Relaxed structures from a DFT study of Sn at the Σ11 (113)[1-10] symmetric tilt grain boundary in fcc Rh

They can include metastable forms and reference structures, such as a clean host or a free molecule. Learned potentials proposed many of the starting structures, and made any amorphous part.

A periodic cell (Rh107Sn), relaxed in r2SCAN:
108
Lattice="11.4019 0 0 0 11.4019 0 0 0 11.4019" pbc="T T T"
Rh 3.803 0 0
Sn 7.601 0 0
Rh 11.398 0 0
Rh 1.9 1.901 0
Rh 5.669 1.931 -0.001
Rh 9.532 1.93 0
Rh 0.015 3.816 0
Rh 3.785 3.817 0
Rh 7.601 3.797 0
Rh 1.9 5.701 0
Rh 5.7 5.701 0
Rh 9.502 5.7 0
Rh 0.014 7.585 0.001
Rh 3.785 7.586 0
Rh 7.601 7.605 0
Rh 1.899 9.5 0
Rh 5.669 9.471 0
Rh 9.532 9.47 0.001
Rh 1.9 0 1.901
Rh 5.67 0 1.931
Rh 9.533 0 1.931
Rh 0.004 1.904 1.904
Rh 3.796 1.903 1.904
Rh 7.601 1.931 1.931
Rh 1.9 3.801 1.905
Rh 5.697 3.805 1.904
Rh 9.505 3.804 1.904
Rh 0.001 5.7 1.905
Rh 3.8 5.7 1.905
Rh 7.601 5.701 1.9
Rh 1.9 7.6 1.905
Rh 5.697 7.597 1.904
Rh 9.505 7.596 1.904
Rh 0.004 9.498 1.904
Rh 3.796 9.498 1.904
Rh 7.601 9.47 1.931
Rh 0.015 0 3.816
Rh 3.785 0 3.816
Rh 7.6 0 3.798
Rh 1.901 1.904 3.802
Rh 5.697 1.903 3.805
Rh 9.504 1.904 3.805
Rh 0 3.8 3.801
Rh 3.8 3.801 3.801
Rh 7.6 3.816 3.816
Rh 1.9 5.7 3.803
Rh 5.696 5.701 3.801
Rh 9.505 5.7 3.802
Rh 0 7.601 3.801
Rh 3.8 7.601 3.801
Rh 7.601 7.585 3.816
Rh 1.9 9.497 3.802
Rh 5.697 9.498 3.805
Rh 9.505 9.498 3.805
Rh 1.9 0 5.701
Rh 5.7 -0.001 5.701
Rh 9.502 0 5.701
Rh 0.001 1.905 5.701
Rh 3.799 1.904 5.701
Rh 7.601 1.901 5.701
Rh 1.9 3.802 5.701
Rh 5.696 3.802 5.701
Rh 9.505 3.801 5.701
Rh 0.002 5.7 5.701
Rh 3.798 5.701 5.701
Rh 7.601 5.701 5.701
Rh 1.9 7.599 5.701
Rh 5.696 7.6 5.701
Rh 9.505 7.6 5.701
Rh 0 9.497 5.701
Rh 3.799 9.497 5.701
Rh 7.601 9.501 5.701
Rh 0.015 0 7.586
Rh 3.785 -0.001 7.586
Rh 7.601 0 7.604
Rh 1.9 1.904 7.6
Rh 5.697 1.903 7.597
Rh 9.504 1.903 7.597
Rh 0 3.801 7.601
Rh 3.8 3.801 7.601
Rh 7.6 3.816 7.586
Rh 1.9 5.701 7.599
Rh 5.696 5.701 7.6
Rh 9.505 5.7 7.601
Rh 0 7.6 7.601
Rh 3.8 7.601 7.601
Rh 7.601 7.586 7.586
Rh 1.899 9.497 7.6
Rh 5.697 9.498 7.597
Rh 9.505 9.498 7.597
Rh 1.9 -0.001 9.502
Rh 5.669 0 9.471
Rh 9.531 0 9.471
Rh 0.004 1.903 9.498
Rh 3.796 1.904 9.498
Rh 7.6 1.931 9.471
Rh 1.899 3.802 9.497
Rh 5.696 3.805 9.498
Rh 9.505 3.805 9.498
Rh 0 5.701 9.497
Rh 3.799 5.701 9.497
Rh 7.601 5.701 9.502
Rh 1.899 7.6 9.497
Rh 5.697 7.597 9.498
Rh 9.505 7.597 9.498
Rh 0.004 9.498 9.498
Rh 3.795 9.497 9.498
Rh 7.601 9.471 9.471

A periodic cell (Rh108Sn), relaxed in r2SCAN:
109
Lattice="11.4019 0 0 0 11.4019 0 0 0 11.4019" pbc="T T T"
Rh 2.38 1.892 0.012
Rh 5.707 1.893 0.011
Rh 9.024 1.894 0.013
Rh 3.867 3.877 0.011
Rh 7.545 3.88 0.009
Rh 0.007 4.27 0.013
Rh 5.707 5.716 0.01
Rh 1.991 5.754 0.009
Rh 9.424 5.755 0.011
Rh 0.006 7.594 0.011
Rh 3.83 7.593 0.009
Rh 7.585 7.594 0.011
Rh 1.993 9.432 0.009
Rh 9.424 9.433 0.012
Rh 5.706 9.471 0.01
Rh 0.008 10.914 0.012
Rh 3.867 11.311 0.011
Rh 7.546 11.308 0.009
Rh 1.897 0.002 1.901
Rh 9.518 0.003 1.899
Rh 1.897 3.785 1.9
Rh 5.707 3.809 1.926
Rh 9.516 3.783 1.901
Rh 3.819 5.706 1.925
Rh 7.595 5.706 1.926
Rh 1.923 7.594 1.927
Rh 5.707 7.593 1.914
Rh 9.492 7.594 1.926
Rh 3.819 9.481 1.925
Rh 7.595 9.482 1.926
Rh 5.707 11.379 1.927
Rh 3.868 1.893 1.995
Rh 7.546 1.893 1.999
Rh 0.005 5.754 1.996
Rh 0.006 9.433 1.997
Rh 0.007 1.893 2.378
Rh 5.707 1.893 3.834
Rh 3.819 3.808 3.823
Rh 7.595 3.809 3.824
Rh 1.921 5.706 3.823
Rh 5.707 5.7 3.816
Rh 9.492 5.707 3.824
Rh 0.006 7.593 3.834
Rh 3.813 7.593 3.816
Rh 7.601 7.595 3.816
Rh 1.921 9.481 3.824
Rh 5.707 9.488 3.816
Rh 9.493 9.482 3.823
Rh 3.819 11.381 3.823
Rh 7.595 11.379 3.824
Rh 1.988 1.892 3.871
Rh 9.426 1.894 3.87
Rh 0.007 3.876 3.87
Rh 0.007 11.313 3.87
Rh 0.006 1.893 5.712
Rh 3.829 1.894 5.71
Rh 7.585 1.892 5.709
Rh 1.922 3.809 5.711
Rh 5.707 3.799 5.711
Rh 9.492 3.809 5.711
Rh 0.007 5.716 5.709
Rh 3.812 5.699 5.711
Rh 7.602 5.699 5.712
Rh 1.911 7.593 5.711
Rh 5.708 7.594 5.712
Rh 9.503 7.595 5.711
Rh 0.006 9.472 5.71
Rh 3.812 9.489 5.711
Rh 7.603 9.489 5.711
Rh 1.923 11.379 5.711
Rh 5.707 11.388 5.711
Rh 9.492 11.379 5.711
Rh 1.996 1.892 7.549
Rh 9.421 1.894 7.549
Rh 0.005 3.882 7.549
Rh 0.006 11.306 7.549
Rh 5.706 1.893 7.588
Rh 3.819 3.809 7.599
Rh 7.596 3.807 7.599
Rh 1.921 5.706 7.599
Rh 5.707 5.699 7.607
Rh 9.493 5.707 7.599
Rh 0.007 7.594 7.588
Rh 3.812 7.593 7.606
Rh 7.603 7.595 7.607
Rh 1.922 9.481 7.598
Rh 5.707 9.489 7.607
Rh 9.493 9.482 7.599
Rh 3.82 11.379 7.599
Rh 7.595 11.38 7.599
Rh 0.007 1.893 9.022
Rh 3.866 1.893 9.429
Rh 7.545 1.893 9.427
Rh 0.007 5.754 9.429
Rh 0.007 9.433 9.428
Rh 1.896 0.004 9.521
Rh 9.52 0.004 9.524
Rh 1.895 3.782 9.522
Rh 5.707 3.809 9.496
Rh 9.52 3.78 9.522
Rh 3.819 5.706 9.496
Rh 7.596 5.707 9.497
Rh 1.922 7.594 9.496
Rh 5.707 7.594 9.508
Rh 9.492 7.594 9.496
Rh 3.819 9.482 9.496
Rh 7.596 9.482 9.497
Rh 5.707 11.379 9.496
Sn -0.001 1.891 11.398

A periodic cell (Rh167Sn), relaxed in r2SCAN with the first 21 atoms held:
168
Lattice="9.4061 4.4566 0 0 8.9132 0 0 0 27.7499" pbc="T T T"
Rh 1.344 3.24 0
Rh 4.031 3.24 0
Rh 6.719 3.24 0
Rh 0 7.696 0
Rh 2.687 7.696 0
Rh 5.375 7.696 0
Rh 8.062 7.696 0
Rh 0 1.211 1.266
Rh 1.344 5.667 1.266
Rh 4.031 5.668 1.266
Rh 6.719 5.668 1.266
Rh 2.687 10.124 1.266
Rh 5.375 10.124 1.266
Rh 8.062 10.124 1.266
Rh 0 1.211 26.484
Rh 1.344 5.667 26.484
Rh 4.031 5.668 26.484
Rh 6.719 5.668 26.484
Rh 2.687 10.124 26.484
Rh 5.375 10.124 26.484
Rh 8.062 10.124 26.484
Rh 2.685 3.651 2.323
Rh 5.373 3.652 2.323
Rh 1.342 8.107 2.324
Rh 4.029 8.107 2.323
Rh 6.717 8.108 2.324
Rh 9.404 8.108 2.323
Rh 8.06 12.563 2.323
Rh 1.343 1.632 3.503
Rh -0.001 6.088 3.504
Rh 2.687 6.088 3.504
Rh 5.375 6.089 3.504
Rh 8.061 6.088 3.502
Rh 4.031 10.545 3.502
Rh 6.717 10.546 3.504
Rh 1.342 4.056 4.642
Rh 4.029 4.056 4.639
Rh 6.718 4.056 4.638
Rh -0.001 8.513 4.64
Rh 2.686 8.512 4.64
Rh 5.373 8.512 4.638
Rh 8.062 8.513 4.639
Rh 2.684 2.032 5.782
Rh 1.341 6.489 5.785
Rh 4.028 6.489 5.784
Rh 6.717 6.49 5.786
Rh 9.405 6.489 5.782
Rh 5.371 10.946 5.786
Rh 8.06 10.946 5.784
Rh 2.686 4.465 6.931
Rh 5.375 4.467 6.928
Rh 8.063 4.465 6.925
Rh 1.342 8.921 6.931
Rh 4.027 8.921 6.925
Rh 6.715 8.924 6.927
Rh 9.404 8.921 6.931
Rh 1.343 2.442 8.076
Rh 4.043 2.439 8.057
Rh 2.688 6.897 8.075
Rh 5.372 6.899 8.07
Rh 8.048 6.896 8.057
Rh 6.72 11.355 8.07
Rh 9.403 11.353 8.075
Rh 0 0.419 9.217
Rh 1.342 4.875 9.229
Rh 4.034 4.877 9.22
Rh 6.719 4.873 9.222
Rh 2.683 9.332 9.217
Rh 5.371 9.33 9.222
Rh 8.056 9.333 9.219
Rh 2.705 2.837 10.324
Rh 9.384 7.294 10.324
Rh 5.378 2.846 10.354
Rh 1.342 7.284 10.36
Rh 4.032 7.316 10.351
Rh 6.711 7.303 10.354
Rh 8.056 11.773 10.35
Rh 1.342 0.786 11.532
Rh 2.714 5.309 11.53
Rh 5.378 5.281 11.544
Rh 8.066 5.286 11.54
Rh 4.024 9.742 11.539
Rh 6.712 9.738 11.544
Rh 9.376 9.766 11.53
Rh 4.081 3.247 12.609
Sn 1.341 3.263 12.644
Rh 6.734 3.263 12.607
Rh 2.69 7.717 12.614
Rh 5.353 7.72 12.607
Rh 8.007 7.703 12.609
Rh 9.398 12.174 12.614
Rh 1.339 5.734 13.905
Rh 4.027 5.677 13.876
Rh 6.706 5.683 13.882
Rh 9.364 5.658 13.894
Rh 2.72 10.116 13.893
Rh 5.378 10.14 13.882
Rh 8.057 10.133 13.877
Rh 6.718 3.258 15.147
Rh 5.367 7.714 15.147
Rh 1.34 3.273 15.208
Rh 4.031 3.263 15.155
Rh 2.689 7.719 15.159
Rh 8.055 7.719 15.155
Rh 9.397 12.175 15.159
Rh 1.342 0.822 16.207
Rh 2.689 5.281 16.216
Rh 5.375 5.279 16.208
Rh 8.06 5.279 16.217
Rh 4.029 9.736 16.216
Rh 6.714 9.736 16.208
Rh 9.401 9.738 16.216
Rh 2.695 2.834 17.413
Rh 5.376 2.842 17.39
Rh 1.341 7.296 17.394
Rh 4.031 7.298 17.395
Rh 6.712 7.299 17.39
Rh 9.392 7.29 17.414
Rh 8.056 11.754 17.395
Rh 1.341 4.871 18.532
Rh 4.031 4.873 18.532
Rh 6.715 4.873 18.533
Rh 9.403 4.869 18.533
Rh 2.686 9.326 18.533
Rh 5.373 9.33 18.534
Rh 8.057 9.33 18.532
Rh 1.342 2.439 19.678
Rh 4.032 2.441 19.678
Rh 2.687 6.897 19.675
Rh 5.374 6.898 19.676
Rh 8.059 6.898 19.678
Rh 6.717 11.355 19.676
Rh 9.404 11.354 19.675
Rh 2.685 4.464 20.822
Rh 5.372 4.464 20.823
Rh 8.059 4.463 20.822
Rh 1.341 8.919 20.821
Rh 4.03 8.92 20.821
Rh 6.716 8.921 20.822
Rh 9.404 8.921 20.822
Rh 2.685 2.03 21.966
Rh 1.341 6.488 21.965
Rh 4.028 6.487 21.966
Rh 6.716 6.487 21.966
Rh 9.403 6.487 21.966
Rh 5.372 10.944 21.966
Rh 8.059 10.943 21.966
Rh 1.342 4.056 23.109
Rh 4.029 4.056 23.11
Rh 6.717 4.056 23.11
Rh 2.686 8.513 23.109
Rh 5.373 8.512 23.11
Rh 8.06 8.513 23.11
Rh 9.404 12.969 23.109
Rh 1.342 1.631 24.247
Rh 2.685 6.087 24.247
Rh 5.372 6.087 24.249
Rh 8.06 6.087 24.247
Rh 4.03 10.544 24.248
Rh 6.718 10.543 24.249
Rh 9.405 10.544 24.247
Rh 2.685 3.649 25.427
Rh 5.372 3.649 25.427
Rh 1.341 8.106 25.427
Rh 4.029 8.106 25.427
Rh 6.716 8.106 25.427
Rh 9.404 8.106 25.427
Rh 8.06 12.562 25.427

A periodic cell (Rh167Sn), relaxed in r2SCAN with the first 21 atoms held:
168
Lattice="9.4061 4.4566 0 0 8.9132 0 0 0 27.7499" pbc="T T T"
Rh 1.344 3.24 0
Rh 4.031 3.24 0
Rh 6.719 3.24 0
Rh 0 7.696 0
Rh 2.687 7.696 0
Rh 5.375 7.696 0
Rh 8.062 7.696 0
Rh 0 1.211 1.266
Rh 1.344 5.667 1.266
Rh 4.031 5.668 1.266
Rh 6.719 5.668 1.266
Rh 2.687 10.124 1.266
Rh 5.375 10.124 1.266
Rh 8.062 10.124 1.266
Rh 0 1.211 26.484
Rh 1.344 5.667 26.484
Rh 4.031 5.668 26.484
Rh 6.719 5.668 26.484
Rh 2.687 10.124 26.484
Rh 5.375 10.124 26.484
Rh 8.062 10.124 26.484
Rh 2.686 3.651 2.323
Rh 5.373 3.65 2.321
Rh 1.341 8.107 2.323
Rh 4.03 8.107 2.323
Rh 6.717 8.108 2.324
Rh 9.405 8.107 2.321
Rh 8.061 12.564 2.324
Rh 1.343 1.631 3.503
Rh 2.687 6.087 3.504
Rh 5.375 6.087 3.503
Rh 8.062 6.088 3.504
Rh 4.03 10.544 3.503
Rh 6.718 10.545 3.504
Rh 9.405 10.543 3.504
Rh 1.342 4.055 4.641
Rh 4.031 4.055 4.64
Rh 6.718 4.056 4.64
Rh 2.686 8.511 4.64
Rh 5.374 8.511 4.639
Rh 8.06 8.512 4.64
Rh 9.405 12.968 4.639
Rh 2.685 2.031 5.785
Rh 1.342 6.487 5.784
Rh 4.028 6.487 5.784
Rh 6.716 6.488 5.784
Rh 9.405 6.489 5.784
Rh 5.372 10.945 5.785
Rh 8.06 10.945 5.784
Rh 2.686 4.463 6.929
Rh 5.373 4.463 6.928
Rh 8.062 4.465 6.931
Rh 1.343 8.92 6.927
Rh 4.029 8.921 6.927
Rh 6.716 8.921 6.931
Rh 9.405 8.92 6.928
Rh 1.342 2.439 8.075
Rh 4.032 2.439 8.075
Rh 2.687 6.896 8.075
Rh 5.375 6.896 8.069
Rh 8.059 6.899 8.074
Rh 6.72 11.356 8.074
Rh 9.405 11.353 8.069
Rh 1.339 4.871 9.216
Rh 4.033 4.872 9.216
Rh 6.717 4.872 9.218
Rh 9.395 4.872 9.207
Rh 2.686 9.329 9.215
Rh 5.383 9.329 9.207
Rh 8.06 9.329 9.218
Rh 2.685 2.835 10.361
Rh 5.376 2.845 10.361
Rh 1.342 7.297 10.354
Rh 4.029 7.297 10.354
Rh 6.713 7.296 10.364
Rh 9.401 7.302 10.36
Rh 8.063 11.753 10.364
Rh 1.32 0.814 11.508
Rh 2.686 5.254 11.516
Rh 5.381 5.291 11.529
Rh 8.061 5.281 11.539
Rh 4.052 9.727 11.508
Rh 6.718 9.738 11.539
Rh 9.397 9.747 11.529
Rh 1.336 3.287 12.597
Rh 4.033 3.288 12.597
Rh 6.718 3.263 12.605
Rh 0.001 7.719 12.607
Rh 2.685 7.665 12.592
Rh 5.368 7.72 12.608
Rh 8.058 7.719 12.605
Rh 1.332 5.683 13.873
Rh 4.034 5.683 13.873
Rh 6.698 5.684 13.873
Rh 9.348 5.696 13.873
Sn 2.684 10.078 13.874
Rh 8.075 10.141 13.873
Rh 5.425 10.153 13.874
Rh 6.717 3.262 15.144
Rh 0 7.719 15.142
Rh 5.368 7.719 15.142
Rh 8.057 7.719 15.144
Rh 1.336 3.287 15.152
Rh 4.032 3.287 15.153
Rh 2.684 7.664 15.158
Rh 1.32 0.815 16.24
Rh 2.686 5.255 16.232
Rh 5.382 5.292 16.219
Rh 8.06 5.282 16.21
Rh 4.052 9.728 16.24
Rh 6.718 9.739 16.21
Rh 9.397 9.748 16.219
Rh 2.685 2.835 17.388
Rh 5.376 2.845 17.388
Rh 1.342 7.297 17.395
Rh 4.029 7.296 17.394
Rh 6.713 7.296 17.385
Rh 9.401 7.302 17.389
Rh 8.063 11.753 17.385
Rh 1.338 4.87 18.534
Rh 4.033 4.87 18.534
Rh 6.717 4.871 18.532
Rh 9.395 4.871 18.543
Rh 2.685 9.327 18.535
Rh 5.383 9.328 18.543
Rh 8.06 9.328 18.531
Rh 1.341 2.439 19.674
Rh 4.031 2.44 19.674
Rh 2.686 6.896 19.675
Rh 5.374 6.897 19.68
Rh 8.059 6.899 19.675
Rh 6.719 11.356 19.675
Rh 9.404 11.353 19.681
Rh 2.686 4.463 20.82
Rh 5.373 4.463 20.821
Rh 8.062 4.465 20.818
Rh 1.342 8.92 20.823
Rh 4.029 8.92 20.823
Rh 6.715 8.922 20.818
Rh 9.404 8.92 20.821
Rh 2.685 2.03 21.965
Rh 1.342 6.486 21.966
Rh 4.028 6.486 21.966
Rh 6.716 6.487 21.966
Rh 9.404 6.488 21.965
Rh 5.372 10.944 21.965
Rh 8.059 10.944 21.966
Rh 1.342 4.056 23.109
Rh 4.03 4.056 23.109
Rh 6.718 4.057 23.109
Rh 2.686 8.512 23.11
Rh 5.373 8.512 23.11
Rh 8.06 8.513 23.109
Rh 9.404 12.969 23.11
Rh 1.342 1.631 24.247
Rh 2.686 6.087 24.247
Rh 5.374 6.087 24.247
Rh 8.061 6.088 24.246
Rh 4.03 10.544 24.247
Rh 6.718 10.545 24.246
Rh 9.404 10.543 24.247
Rh 2.686 3.649 25.427
Rh 5.372 3.649 25.429
Rh 1.341 8.106 25.427
Rh 4.029 8.106 25.428
Rh 6.717 8.106 25.427
Rh 9.405 8.106 25.429
Rh 8.06 12.563 25.427

A periodic cell (Rh167Sn), relaxed in r2SCAN with the first 21 atoms held:
168
Lattice="9.4061 4.4566 0 0 8.9132 0 0 0 27.7499" pbc="T T T"
Rh 1.344 3.24 0
Rh 4.031 3.24 0
Rh 6.719 3.24 0
Rh 0 7.696 0
Rh 2.687 7.696 0
Rh 5.375 7.696 0
Rh 8.062 7.696 0
Rh 0 1.211 1.266
Rh 1.344 5.667 1.266
Rh 4.031 5.668 1.266
Rh 6.719 5.668 1.266
Rh 2.687 10.124 1.266
Rh 5.375 10.124 1.266
Rh 8.062 10.124 1.266
Rh 0 1.211 26.484
Rh 1.344 5.667 26.484
Rh 4.031 5.668 26.484
Rh 6.719 5.668 26.484
Rh 2.687 10.124 26.484
Rh 5.375 10.124 26.484
Rh 8.062 10.124 26.484
Rh 2.686 3.65 2.323
Rh 5.374 3.651 2.324
Rh 1.342 8.107 2.322
Rh 4.03 8.107 2.322
Rh 6.716 8.108 2.325
Rh 9.404 8.107 2.323
Rh 8.06 12.564 2.322
Rh 1.343 1.631 3.504
Rh 0 6.088 3.503
Rh 2.686 6.087 3.503
Rh 5.374 6.088 3.501
Rh 8.062 6.089 3.503
Rh 4.03 10.545 3.503
Rh 6.718 10.545 3.502
Rh 1.342 4.056 4.641
Rh 4.029 4.056 4.64
Rh 6.719 4.057 4.641
Rh -0.001 8.512 4.638
Rh 2.685 8.511 4.638
Rh 5.372 8.513 4.641
Rh 8.062 8.513 4.64
Rh 2.686 2.031 5.785
Rh 1.342 6.487 5.786
Rh 4.028 6.489 5.782
Rh 6.715 6.491 5.783
Rh 9.403 6.488 5.785
Rh 5.374 10.948 5.783
Rh 8.061 10.945 5.781
Rh 2.688 4.464 6.929
Rh 5.372 4.466 6.929
Rh 8.049 4.463 6.914
Rh 1.342 8.921 6.927
Rh 4.041 8.92 6.914
Rh 6.717 8.923 6.929
Rh 9.402 8.921 6.929
Rh 1.343 2.443 8.08
Rh 4.036 2.443 8.074
Rh 2.688 6.9 8.072
Rh 5.374 6.897 8.08
Rh 8.056 6.899 8.074
Rh 6.718 11.353 8.08
Rh 9.404 11.357 8.072
Rh 1.342 4.865 9.213
Rh 4.035 4.888 9.216
Rh 6.715 4.876 9.221
Rh 9.388 4.87 9.191
Rh 2.702 9.326 9.191
Rh 5.374 9.333 9.222
Rh 8.055 9.345 9.216
Rh 2.709 2.868 10.346
Rh 9.38 7.324 10.347
Rh 5.378 2.846 10.367
Rh 1.342 7.265 10.355
Rh 4.025 7.305 10.367
Rh 6.711 7.302 10.367
Rh 8.064 11.762 10.367
Rh 2.688 5.273 11.546
Rh 9.402 9.73 11.546
Sn 1.342 0.828 11.564
Rh 5.351 5.277 11.554
Rh 8.018 5.273 11.551
Rh 4.072 9.73 11.552
Rh 6.739 9.733 11.553
Rh 4.024 3.249 12.614
Rh 1.341 3.3 12.63
Rh 6.71 3.254 12.615
Rh 2.711 7.675 12.63
Rh 5.378 7.711 12.615
Rh 8.064 7.705 12.614
Rh 9.376 12.132 12.63
Rh 1.34 5.701 13.892
Rh 4.03 5.664 13.899
Rh 6.715 5.683 13.887
Rh 9.385 5.702 13.935
Rh 5.371 10.14 13.887
Rh 8.055 10.12 13.899
Rh 2.7 10.159 13.935
Rh 6.716 3.258 15.149
Rh 5.369 7.715 15.149
Rh 1.34 3.256 15.162
Rh 4.034 3.266 15.152
Rh 2.687 7.722 15.156
Rh 8.052 7.722 15.152
Rh 9.398 12.179 15.156
Rh 1.342 0.822 16.219
Rh 2.685 5.279 16.212
Rh 5.373 5.277 16.214
Rh 8.051 5.276 16.229
Rh 4.038 9.733 16.228
Rh 6.717 9.734 16.214
Rh 9.404 9.736 16.212
Rh 2.687 2.841 17.396
Rh 5.375 2.843 17.394
Rh 1.341 7.294 17.394
Rh 4.03 7.295 17.395
Rh 6.713 7.3 17.394
Rh 9.402 7.297 17.397
Rh 8.059 11.752 17.395
Rh 1.342 4.873 18.532
Rh 4.028 4.873 18.533
Rh 6.717 4.874 18.531
Rh 9.404 4.871 18.535
Rh 2.685 9.327 18.535
Rh 5.372 9.33 18.531
Rh 8.061 9.329 18.533
Rh 1.343 2.441 19.675
Rh 4.03 2.441 19.676
Rh -0.001 6.898 19.677
Rh 2.686 6.898 19.677
Rh 5.373 6.899 19.677
Rh 8.061 6.898 19.677
Rh 6.717 11.355 19.677
Rh 2.686 4.464 20.822
Rh 5.373 4.465 20.82
Rh 8.06 4.464 20.823
Rh 1.341 8.921 20.822
Rh 4.03 8.921 20.823
Rh 6.716 8.921 20.82
Rh 9.403 8.921 20.821
Rh 2.685 2.031 21.965
Rh 1.341 6.487 21.966
Rh 4.029 6.487 21.966
Rh 6.716 6.488 21.966
Rh 9.403 6.488 21.965
Rh 5.372 10.944 21.966
Rh 8.059 10.944 21.965
Rh 1.342 4.056 23.109
Rh 4.028 4.056 23.111
Rh 6.716 4.056 23.109
Rh 2.686 8.513 23.11
Rh 5.373 8.513 23.109
Rh 8.061 8.512 23.11
Rh 9.404 12.969 23.11
Rh 1.342 1.631 24.247
Rh 2.686 6.088 24.248
Rh 5.373 6.088 24.247
Rh 8.061 6.087 24.247
Rh 4.03 10.543 24.248
Rh 6.718 10.544 24.247
Rh 9.405 10.544 24.248
Rh 2.685 3.649 25.427
Rh 5.373 3.65 25.428
Rh 1.341 8.107 25.428
Rh 4.029 8.106 25.428
Rh 6.716 8.106 25.427
Rh 9.404 8.106 25.427
Rh 8.06 12.563 25.428

A periodic cell (Rh167Sn), relaxed in r2SCAN with the first 21 atoms held:
168
Lattice="9.4061 4.4566 0 0 8.9132 0 0 0 27.7499" pbc="T T T"
Rh 1.344 3.24 0
Rh 4.031 3.24 0
Rh 6.719 3.24 0
Rh 0 7.696 0
Rh 2.687 7.696 0
Rh 5.375 7.696 0
Rh 8.062 7.696 0
Rh 0 1.211 1.266
Rh 1.344 5.667 1.266
Rh 4.031 5.668 1.266
Rh 6.719 5.668 1.266
Rh 2.687 10.124 1.266
Rh 5.375 10.124 1.266
Rh 8.062 10.124 1.266
Rh 0 1.211 26.484
Rh 1.344 5.667 26.484
Rh 4.031 5.668 26.484
Rh 6.719 5.668 26.484
Rh 2.687 10.124 26.484
Rh 5.375 10.124 26.484
Rh 8.062 10.124 26.484
Rh 2.686 3.65 2.323
Rh -0.001 3.651 2.322
Rh 5.373 3.651 2.322
Rh 1.343 8.106 2.322
Rh 4.029 8.105 2.322
Rh 6.717 8.106 2.321
Rh 8.061 12.563 2.321
Rh 1.345 1.629 3.501
Rh 0 6.086 3.504
Rh 2.688 6.085 3.505
Rh 5.375 6.086 3.504
Rh 8.065 6.087 3.505
Rh 4.031 10.542 3.501
Rh 6.716 10.543 3.505
Rh 1.343 4.052 4.642
Rh 4.032 4.052 4.643
Rh 6.721 4.055 4.64
Rh 0.002 8.509 4.637
Rh 2.687 8.507 4.642
Rh 5.373 8.509 4.637
Rh 8.06 8.512 4.64
Rh 2.687 2.029 5.781
Rh 1.341 6.483 5.785
Rh 4.033 6.483 5.785
Rh 6.717 6.486 5.785
Rh 9.394 6.482 5.769
Rh 5.386 10.94 5.769
Rh 8.062 10.942 5.785
Rh 2.688 4.462 6.938
Rh 5.382 4.464 6.932
Rh 8.066 4.461 6.937
Rh 1.345 8.919 6.928
Rh 4.03 8.918 6.928
Rh 6.716 8.918 6.937
Rh 9.401 8.921 6.931
Rh 1.32 2.428 8.043
Rh 4.057 2.428 8.044
Rh 2.688 6.878 8.072
Rh 5.382 6.91 8.072
Rh 8.061 6.896 8.075
Rh 6.723 11.353 8.075
Rh 9.401 11.367 8.071
Rh 0.006 0.418 9.231
Rh 1.325 4.895 9.213
Rh 4.052 4.895 9.213
Rh 6.724 4.873 9.228
Rh 2.688 9.285 9.216
Rh 5.37 9.331 9.231
Rh 8.059 9.329 9.228
Sn 2.687 2.834 10.366
Rh 5.42 2.836 10.37
Rh 1.342 7.29 10.374
Rh 4.032 7.29 10.374
Rh 6.698 7.291 10.371
Rh 9.361 7.292 10.369
Rh 8.084 11.748 10.371
Rh 1.323 0.789 11.581
Rh 0.003 5.257 11.553
Rh 2.688 5.299 11.585
Rh 5.374 5.258 11.552
Rh 8.061 5.263 11.557
Rh 4.054 9.703 11.582
Rh 6.723 9.719 11.556
Rh 6.729 3.244 12.623
Rh 2.688 7.724 12.631
Rh 5.379 7.686 12.627
Rh 8.052 7.7 12.623
Rh 9.402 12.143 12.627
Rh 1.311 3.264 12.661
Rh 4.064 3.264 12.661
Rh 1.342 5.675 13.893
Rh 4.031 5.675 13.893
Rh 6.712 5.677 13.883
Rh 9.399 5.676 13.892
Rh 2.687 10.131 13.882
Rh 5.38 10.132 13.892
Rh 8.066 10.133 13.882
Rh 1.345 3.242 15.178
Rh 4.029 3.242 15.179
Rh 6.717 3.247 15.157
Rh 2.687 7.702 15.158
Rh 5.376 7.704 15.156
Rh 8.062 7.704 15.157
Rh 9.404 12.161 15.156
Rh 1.342 0.808 16.216
Rh 2.689 5.268 16.217
Rh 5.378 5.266 16.217
Rh 8.061 5.265 16.212
Rh 4.035 9.722 16.216
Rh 6.722 9.722 16.212
Rh 9.405 9.722 16.217
Rh 2.687 2.831 17.4
Rh 5.379 2.827 17.399
Rh 1.343 7.286 17.393
Rh 4.032 7.287 17.393
Rh 6.719 7.285 17.395
Rh 9.402 7.284 17.399
Rh 8.062 11.742 17.395
Rh 0 0.404 18.534
Rh 1.343 4.862 18.534
Rh 4.032 4.863 18.534
Rh 6.719 4.86 18.535
Rh 2.688 9.318 18.533
Rh 5.376 9.318 18.534
Rh 8.062 9.317 18.535
Rh 1.345 2.432 19.676
Rh 4.032 2.431 19.676
Rh 0 6.888 19.677
Rh 2.688 6.889 19.676
Rh 5.376 6.888 19.677
Rh 8.062 6.887 19.68
Rh 6.72 11.344 19.68
Rh 0 4.456 20.822
Rh 2.687 4.456 20.821
Rh 5.375 4.456 20.822
Rh 8.062 4.456 20.823
Rh 1.343 8.913 20.821
Rh 4.031 8.913 20.821
Rh 6.718 8.913 20.822
Rh 2.686 2.024 21.966
Rh 1.343 6.481 21.966
Rh 4.03 6.481 21.966
Rh 6.717 6.481 21.967
Rh 9.404 6.48 21.968
Rh 5.375 10.937 21.968
Rh 8.062 10.937 21.967
Rh 1.343 4.051 23.109
Rh 4.031 4.051 23.11
Rh 6.718 4.051 23.111
Rh 0 8.508 23.11
Rh 2.687 8.508 23.109
Rh 5.374 8.508 23.11
Rh 8.062 8.508 23.111
Rh 1.343 1.627 24.247
Rh 0 6.084 24.248
Rh 2.687 6.084 24.247
Rh 5.374 6.083 24.248
Rh 8.062 6.083 24.248
Rh 4.03 10.54 24.248
Rh 6.718 10.54 24.248
Rh 2.686 3.647 25.428
Rh 5.373 3.648 25.428
Rh 1.342 8.104 25.427
Rh 4.029 8.105 25.427
Rh 6.717 8.104 25.428
Rh 9.405 8.104 25.428
Rh 8.061 12.561 25.429
